Computed properties of IrRuSi4 (I41/amd)

This crystal was modelled from IrPtSi4 (I41/amd; itself a constructed crystal) by replacing Pt by Ru.

Method
r2SCAN: meta-GGA DFT (our DFT code), gave the structure
HSE06: hybrid DFT (our DFT code), at the r2SCAN geometry
PBEsol: plane-wave DFT (our DFT code), relaxed for itself
PET-OMAD-S: machine-learned potential, relaxed for itself

Computing times, on virtual CPUs of a shared AMD EPYC server
Method | k-points | One run
r2SCAN (our DFT code) | 8×8×8 | 95 s on 1 CPU
PBEsol (our DFT code) | 8×8×8 | 54 s on 1 CPU
revTPSS (VASP) | 8×8×8 | not given
HSE06 (our DFT code) | 8×8×8 | 74 s on 12 CPUs
HSEsol (our DFT code) | 8×8×8 | 67 s on 12 CPUs
PET-OMAD-S | n/a | under 1 s on 1 CPU
One run is the wall time to compute the 12-atom cell from scratch, at fixed geometry with those k-points, plus any analysis of its bands, orbitals and charges, which differs between methods.

HSE06 tends to make a metal's bands too wide and its moments too large, so a GGA is often nearer to measurement. The density of states is a broadened average over interpolated bands, and can be 20% or more from the value at the Fermi level itself.

Structure
The crystal is tetragonal (I41/amd). Its primitive cell in extended XYZ format, in Å:
12
Lattice="-2.8291 2.8291 5.6493 2.8291 -2.8291 5.6493 2.8291 2.8291 -5.6493" pbc="T T T"
Si 1.436 -1.415 7.062
Si 1.393 1.415 1.412
Si -1.415 1.436 4.237
Si 1.415 1.393 -1.412
Si 1.393 4.244 1.412
Si 1.436 1.415 7.062
Si 4.244 1.393 -1.412
Si 1.415 1.436 4.237
Ir 2.829 0 2.825
Ir 0 0 5.649
Ru 0 0 0
Ru 0 2.829 2.825

Properties
Formation energy (eV/atom): r2SCAN gives −0.375, PBEsol gives −0.421, PET-OMAD-S gives −0.445
Volume per atom (Å³): r2SCAN gives 15.07, PBEsol gives 15.05, PET-OMAD-S gives 14.98
Bulk modulus (GPa): PET-OMAD-S gives 178
Density of states within 0.4 eV of E_F (states/eV per atom): r2SCAN gives 0.50, HSE06 gives 0.43, PBEsol gives 0.54
Highest phonon at Γ (cm⁻¹): PBEsol gives 342, PET-OMAD-S gives 373

It has no band gap in r2SCAN. It has none in HSE06 or HSEsol either.

Stability
At 0 K, PBEsol finds it unstable, with imaginary vibration at the zone centre (down to 52i cm⁻¹).